Relaxed structures: P63/mcm Zr5Si3(0001) on P-3m1 AgScSe2(0001)

1 cell of Zr5Si3(0001) on 4 of AgScSe2(0001), with [2-1-10] along [11-20]; the film is strained by −2.7% and −2.7% in the plane and +1.5% along its normal. The learned potential PET-MAD placed the film on the substrate, for up to three pairs of terminations. DFT then relaxed up to 6 Å on each side of the interface, with the rest of the substrate held and the rest of the film rigid, and the same atoms of each slab alone.

The interface (16 Ag, 16 Sc, 32 Se, 15 Si and 25 Zr atoms), relaxed in r2SCAN+rVV10:
104
Lattice="-7.7702 0 0 3.8851 -6.7291 0 0 0 53.76" pbc="T T F"
Ag 1.921 -3.366 7.358
Ag -0.022 -0.001 7.358
Se -3.848 -4.459 8.686
Se -0.033 -4.499 8.688
Se -5.79 -1.094 8.686
Se -1.976 -1.135 8.688
Sc 0.041 -6.698 10.19
Sc -1.901 -3.333 10.19
Sc 1.905 -3.381 10.282
Sc -0.037 -0.017 10.282
Se -1.936 -5.601 11.72
Se -3.878 -2.237 11.72
Se 1.942 -5.605 11.791
Se 0 -2.241 11.791
Ag -1.942 -3.365 13.52
Ag 1.942 -3.365 13.52
Ag -3.885 0 13.52
Ag 0 0 13.52
Se -3.885 -4.486 15.278
Se 0 -4.486 15.278
Se -5.828 -1.121 15.278
Se -1.942 -1.121 15.278
Sc -1.942 -3.365 16.816
Sc 1.942 -3.365 16.816
Sc -3.885 0 16.816
Sc 0 0 16.816
Se -1.942 -5.608 18.353
Se 1.942 -5.608 18.353
Se -3.885 -2.243 18.353
Se 0 -2.243 18.353
Ag -1.942 -3.365 20.111
Ag 1.942 -3.365 20.111
Ag -3.885 0 20.111
Ag 0 0 20.111
Se -3.885 -4.486 21.869
Se 0 -4.486 21.869
Se -5.828 -1.121 21.869
Se -1.942 -1.121 21.869
Sc -1.942 -3.365 23.407
Sc 1.942 -3.365 23.407
Sc -3.885 0 23.407
Sc 0 0 23.407
Se -1.942 -5.608 24.944
Se 1.942 -5.608 24.944
Se -3.885 -2.243 24.944
Se 0 -2.243 24.944
Ag -1.942 -3.365 26.702
Ag 1.942 -3.365 26.702
Ag -3.885 0 26.702
Ag 0 0 26.702
Se -0.012 -4.492 28.448
Se -5.808 -1.102 28.425
Se -3.876 -4.502 28.459
Se -1.899 -1.122 28.453
Sc 1.891 -3.361 29.922
Sc 0.057 -6.72 29.955
Sc -1.936 -3.356 29.988
Sc -7.721 -0.02 29.99
Se -3.974 -2.246 31.323
Se -1.862 -5.669 31.578
Se 2.042 -5.548 31.581
Se 0.021 -2.241 31.578
Ag -2.815 -3.614 33.195
Ag -2.899 -0.789 33.195
Zr -3.744 -6.71 33.624
Zr 0.153 -4.459 33.589
Si 0.985 -2.223 35.08
Si 1.726 -6.243 35.263
Si -2.157 -4.925 35.259
Zr -4.697 -3.897 35.48
Zr -4.698 -0.546 35.489
Zr -1.767 -2.217 35.556
Zr 0.176 -4.429 36.65
Zr -7.594 -0.011 36.648
Si -1.341 -6.309 38.097
Si 2.544 -4.859 38.096
Zr -2.725 -3.926 38.106
Zr -5.649 -2.22 38.124
Zr -2.726 -0.513 38.109
Si -0.664 -2.219 38.156
Zr -3.699 -6.704 39.522
Zr 0.185 -4.463 39.523
Si 1.707 -6.314 40.931
Si -2.177 -4.854 40.931
Zr -4.676 -3.912 40.931
Zr -1.745 -2.219 40.931
Si 1.032 -2.22 40.93
Zr -4.675 -0.529 40.929
Zr -3.699 -6.702 42.344
Zr 0.189 -4.461 42.349
Si -1.336 -6.317 43.749
Zr -2.72 -3.916 43.722
Zr -5.658 -2.22 43.723
Zr -2.721 -0.522 43.721
Si 2.553 -4.849 43.752
Si -0.662 -2.218 43.757
Zr -3.701 -6.699 45.233
Zr 0.19 -4.467 45.232
Si 1.701 -6.346 46.418
Si -2.188 -4.821 46.412
Si 1.063 -2.214 46.407
Zr -4.673 -3.907 46.454
Zr -1.745 -2.218 46.458
Zr -4.672 -0.529 46.455

The strained slab of P63/mcm Zr5Si3(0001) alone (15 Si and 25 Zr atoms), relaxed in r2SCAN+rVV10:
40
Lattice="-7.7702 0 0 3.8851 -6.7291 0 0 0 25.6" pbc="T T F"
Zr -3.691 -6.697 6.477
Zr 0.196 -4.458 6.477
Si 1.736 -6.273 7.769
Si -2.15 -4.883 7.771
Si 0.997 -2.215 7.767
Zr -4.661 -3.895 8.097
Zr -1.746 -2.214 8.097
Zr -4.663 -0.53 8.096
Zr -3.692 -6.702 9.296
Zr 0.195 -4.458 9.295
Si -1.324 -6.316 10.746
Si 2.561 -4.844 10.747
Si -0.656 -2.216 10.748
Zr -2.712 -3.912 10.766
Zr -5.65 -2.216 10.765
Zr -2.712 -0.521 10.764
Zr -3.691 -6.701 12.145
Zr 0.193 -4.46 12.146
Si 1.714 -6.311 13.554
Si -2.169 -4.851 13.554
Zr -4.668 -3.909 13.554
Zr -1.737 -2.216 13.554
Si 1.039 -2.216 13.553
Zr -4.667 -0.526 13.553
Zr -3.691 -6.699 14.967
Zr 0.197 -4.458 14.972
Zr -2.712 -3.913 16.345
Zr -5.65 -2.216 16.346
Zr -2.713 -0.519 16.344
Si -1.328 -6.314 16.372
Si 2.561 -4.846 16.375
Si -0.654 -2.215 16.38
Zr -3.694 -6.696 17.856
Zr 0.198 -4.463 17.855
Si 1.709 -6.343 19.041
Si -2.18 -4.818 19.035
Si 1.071 -2.211 19.03
Zr -4.665 -3.904 19.077
Zr -1.737 -2.215 19.081
Zr -4.665 -0.526 19.078

The interface (16 Ag, 16 Sc, 32 Se, 15 Si and 25 Zr atoms), relaxed in r2SCAN+rVV10:
104
Lattice="-7.7702 0 0 3.8851 -6.7291 0 0 0 53.76" pbc="T T F"
Ag 1.921 -3.366 6.743
Ag -0.022 -0.001 6.743
Se -3.848 -4.459 8.07
Se -0.033 -4.499 8.073
Se -5.79 -1.094 8.07
Se -1.976 -1.135 8.073
Sc 0.041 -6.698 9.575
Sc -1.901 -3.333 9.575
Sc 1.905 -3.381 9.666
Sc -0.037 -0.017 9.666
Se -1.936 -5.601 11.105
Se -3.878 -2.237 11.105
Se 1.942 -5.605 11.176
Se 0 -2.241 11.176
Ag -1.942 -3.365 12.905
Ag 1.942 -3.365 12.905
Ag -3.885 0 12.905
Ag 0 0 12.905
Se -3.885 -4.486 14.663
Se 0 -4.486 14.663
Se -5.828 -1.121 14.663
Se -1.942 -1.121 14.663
Sc -1.942 -3.365 16.2
Sc 1.942 -3.365 16.2
Sc -3.885 0 16.2
Sc 0 0 16.2
Se -1.942 -5.608 17.738
Se 1.942 -5.608 17.738
Se -3.885 -2.243 17.738
Se 0 -2.243 17.738
Ag -1.942 -3.365 19.496
Ag 1.942 -3.365 19.496
Ag -3.885 0 19.496
Ag 0 0 19.496
Se -3.885 -4.486 21.254
Se 0 -4.486 21.254
Se -5.828 -1.121 21.254
Se -1.942 -1.121 21.254
Sc -1.942 -3.365 22.791
Sc 1.942 -3.365 22.791
Sc -3.885 0 22.791
Sc 0 0 22.791
Se -1.942 -5.608 24.329
Se 1.942 -5.608 24.329
Se -3.885 -2.243 24.329
Se 0 -2.243 24.329
Ag -1.942 -3.365 26.087
Ag 1.942 -3.365 26.087
Ag -3.885 0 26.087
Ag 0 0 26.087
Se -3.885 -4.481 27.817
Se 0.009 -4.508 27.834
Se -5.809 -1.096 27.834
Se -1.969 -1.111 27.834
Sc 0.001 -6.725 29.358
Sc 3.864 -6.708 29.357
Sc -1.946 -3.387 29.357
Sc -5.801 -3.35 29.358
Se 0 -2.238 30.692
Se -2.022 -5.624 30.959
Se 1.964 -5.523 30.959
Se -3.825 -2.296 30.961
Ag -0.001 -6.722 32.477
Zr -3.884 -4.482 32.779
Ag 0.006 -2.242 33.17
Si 3.052 -6.711 34.402
Si -1.535 -4.095 34.401
Si -5.393 -2.647 34.404
Zr -1.961 -6.717 34.587
Zr 0.995 -5.032 34.585
Zr -2.907 -1.704 34.581
Zr -3.88 -4.484 35.808
Zr 0.002 -2.241 35.858
Zr 1.97 -6.727 37.244
Zr -0.98 -5.023 37.244
Zr -4.865 -1.701 37.243
Si -3.034 -6.725 37.276
Si 1.524 -4.097 37.276
Si -2.365 -2.629 37.276
Zr -3.881 -4.484 38.673
Zr 0.003 -2.24 38.701
Zr -1.948 -6.727 40.097
Si 3.046 -6.726 40.099
Zr 0.98 -5.035 40.098
Si -1.518 -4.093 40.099
Si -5.401 -2.63 40.097
Zr -2.904 -1.69 40.099
Zr -3.882 -4.484 41.508
Zr 0.004 -2.239 41.507
Zr 1.964 -6.725 42.905
Zr -0.982 -5.03 42.905
Si 1.506 -4.087 42.924
Si -2.348 -2.621 42.925
Zr -4.861 -1.698 42.905
Si -6.925 -0.017 42.928
Zr -3.885 -4.482 44.268
Zr 0.002 -2.244 44.46
Zr -1.924 -6.728 45.552
Zr 0.962 -5.056 45.559
Zr -2.911 -1.665 45.554
Si 3.082 -6.681 45.718
Si -1.574 -4.08 45.727
Si -5.382 -2.682 45.728
Zr -3.882 -4.485 47.058

The strained slab of P63/mcm Zr5Si3(0001) alone (15 Si and 25 Zr atoms), relaxed in r2SCAN+rVV10:
40
Lattice="-7.7702 0 0 3.8851 -6.7291 0 0 0 28" pbc="T T F"
Zr -3.879 -4.485 7.01
Si 3.06 -6.695 8.293
Si -1.549 -4.098 8.288
Si -5.379 -2.66 8.284
Zr 0.972 -5.037 8.558
Zr -2.898 -1.68 8.566
Zr -5.821 -0.007 8.564
Zr 0.006 -2.241 9.607
Zr -3.879 -4.483 9.8
Zr 1.97 -6.724 11.211
Zr -0.976 -5.031 11.213
Si 1.511 -4.08 11.19
Si -2.337 -2.623 11.191
Zr -4.854 -1.695 11.22
Si -6.922 -0.02 11.19
Zr -3.878 -4.484 12.611
Zr 0.006 -2.241 12.606
Zr -1.946 -6.728 14.025
Si 3.048 -6.727 14.027
Zr 0.982 -5.035 14.027
Si -1.515 -4.094 14.027
Si -5.399 -2.631 14.025
Zr -2.902 -1.691 14.027
Zr -3.88 -4.484 15.436
Zr 0.006 -2.24 15.435
Zr 1.966 -6.725 16.833
Zr -0.979 -5.03 16.833
Zr -4.859 -1.699 16.833
Si 1.508 -4.088 16.852
Si -2.346 -2.621 16.853
Si -6.922 -0.018 16.856
Zr -3.882 -4.482 18.196
Zr 0.004 -2.244 18.388
Zr -1.922 -6.728 19.48
Zr 0.964 -5.057 19.487
Zr -2.909 -1.666 19.482
Si 3.084 -6.682 19.646
Si -1.572 -4.081 19.655
Si -5.38 -2.683 19.656
Zr -3.88 -4.485 20.986

The interface (16 Ag, 16 Sc, 32 Se, 15 Si and 25 Zr atoms), relaxed in r2SCAN+rVV10:
104
Lattice="-7.7702 0 0 3.8851 -6.7291 0 0 0 53.76" pbc="T T F"
Ag 1.921 -3.366 7.026
Ag -0.022 -0.001 7.026
Se -3.848 -4.459 8.353
Se -0.033 -4.499 8.356
Se -5.79 -1.094 8.353
Se -1.976 -1.135 8.356
Sc 0.041 -6.698 9.858
Sc 1.905 -3.381 9.949
Sc -1.901 -3.333 9.858
Sc -0.037 -0.017 9.949
Se -1.936 -5.601 11.388
Se -3.878 -2.237 11.388
Se 1.942 -5.605 11.459
Se 0 -2.241 11.459
Ag -1.942 -3.365 13.188
Ag 1.942 -3.365 13.188
Ag -3.885 0 13.188
Ag 0 0 13.188
Se -3.885 -4.486 14.946
Se 0 -4.486 14.946
Se -5.828 -1.121 14.946
Se -1.942 -1.121 14.946
Sc -1.942 -3.365 16.483
Sc 1.942 -3.365 16.483
Sc -3.885 0 16.483
Sc 0 0 16.483
Se -1.942 -5.608 18.021
Se 1.942 -5.608 18.021
Se -3.885 -2.243 18.021
Se 0 -2.243 18.021
Ag -1.942 -3.365 19.779
Ag 1.942 -3.365 19.779
Ag -3.885 0 19.779
Ag 0 0 19.779
Se -3.885 -4.486 21.537
Se 0 -4.486 21.537
Se -5.828 -1.121 21.537
Se -1.942 -1.121 21.537
Sc -1.942 -3.365 23.074
Sc 1.942 -3.365 23.074
Sc -3.885 0 23.074
Sc 0 0 23.074
Se -1.942 -5.608 24.612
Se 1.942 -5.608 24.612
Se -3.885 -2.243 24.612
Se 0 -2.243 24.612
Ag -1.942 -3.365 26.37
Ag 1.942 -3.365 26.37
Ag -3.885 0 26.37
Ag 0 0 26.37
Se -3.92 -4.524 28.098
Se 0.043 -4.517 28.098
Se -1.939 -1.052 28.12
Se -5.84 -1.107 28.18
Sc -1.93 -3.349 29.482
Sc -0.012 -6.687 29.707
Sc 3.855 -6.725 29.716
Sc -5.804 -3.393 29.659
Se -3.822 -2.219 30.983
Se -2.05 -5.525 31.123
Se 0.048 -2.333 31.114
Se 1.942 -5.592 31.667
Ag -5.648 -1.033 32.633
Ag -1.964 -3.149 32.721
Zr -3.729 -5.504 33.891
Zr 0.971 -3.71 33.891
Zr -2.859 -0.416 34.114
Si -4.294 -2.935 34.272
Si -0.984 -5.441 34.386
Si -0.382 -1.323 34.383
Zr -5.738 -1.006 35.442
Zr -1.921 -3.21 35.481
Si -2.711 -5.484 36.877
Si 0.464 -2.824 36.876
Zr 0.059 -5.469 37.003
Zr -4.811 -3.81 36.955
Si -3.416 -1.384 36.956
Zr -0.916 -0.423 36.998
Zr -5.784 -0.993 38.349
Zr -1.887 -3.242 38.356
Zr -3.824 -5.482 39.781
Si -1.048 -5.482 39.78
Zr 1.016 -3.792 39.78
Si -4.258 -2.848 39.781
Si -0.372 -1.387 39.781
Zr -2.87 -0.446 39.781
Zr -1.892 -3.238 41.189
Zr -5.779 -0.995 41.19
Si -2.736 -5.482 42.596
Zr 0.035 -5.481 42.603
Zr -4.8 -3.787 42.605
Si 0.469 -2.846 42.595
Si -3.415 -1.387 42.593
Zr -0.916 -0.447 42.604
Zr -1.894 -3.238 44.016
Zr -5.778 -0.996 44.018
Zr -3.851 -5.482 45.253
Zr 1.028 -3.809 45.252
Zr -2.858 -0.425 45.252
Si -1.104 -5.481 45.473
Si -4.231 -2.801 45.477
Si -0.346 -1.434 45.475
Zr -1.894 -3.24 46.813
Zr -5.78 -0.994 46.813

The strained slab of P63/mcm Zr5Si3(0001) alone (15 Si and 25 Zr atoms), relaxed in r2SCAN+rVV10:
40
Lattice="-7.7702 0 0 3.8851 -6.7291 0 0 0 25.6" pbc="T T F"
Si -1.003 -5.495 6.436
Si -4.287 -2.905 6.443
Si -0.402 -1.356 6.439
Zr -3.787 -5.496 6.54
Zr 0.99 -3.767 6.539
Zr -2.893 -0.491 6.538
Zr -1.895 -3.251 7.652
Zr -5.782 -1.006 7.651
Si -2.728 -5.494 9.19
Zr 0.036 -5.494 9.248
Si 0.462 -2.849 9.189
Si -3.424 -1.411 9.187
Zr -4.807 -3.806 9.252
Zr -0.921 -0.456 9.251
Zr -1.897 -3.251 10.621
Zr -5.781 -1.009 10.621
Zr -3.827 -5.495 12.045
Si -1.051 -5.495 12.044
Zr 1.013 -3.805 12.044
Si -4.261 -2.861 12.046
Si -0.375 -1.4 12.046
Zr -2.873 -0.459 12.046
Zr -1.895 -3.252 13.454
Zr -5.782 -1.009 13.454
Si -2.739 -5.495 14.86
Zr 0.032 -5.494 14.867
Zr -4.803 -3.8 14.869
Si 0.466 -2.859 14.859
Si -3.418 -1.4 14.857
Zr -0.919 -0.46 14.868
Zr -1.897 -3.251 16.28
Zr -5.781 -1.009 16.282
Zr -3.854 -5.495 17.517
Zr 1.025 -3.822 17.516
Zr -2.861 -0.438 17.516
Si -1.107 -5.494 17.738
Si -4.234 -2.814 17.741
Si -0.349 -1.447 17.74
Zr -1.897 -3.254 19.078
Zr -5.783 -1.007 19.078
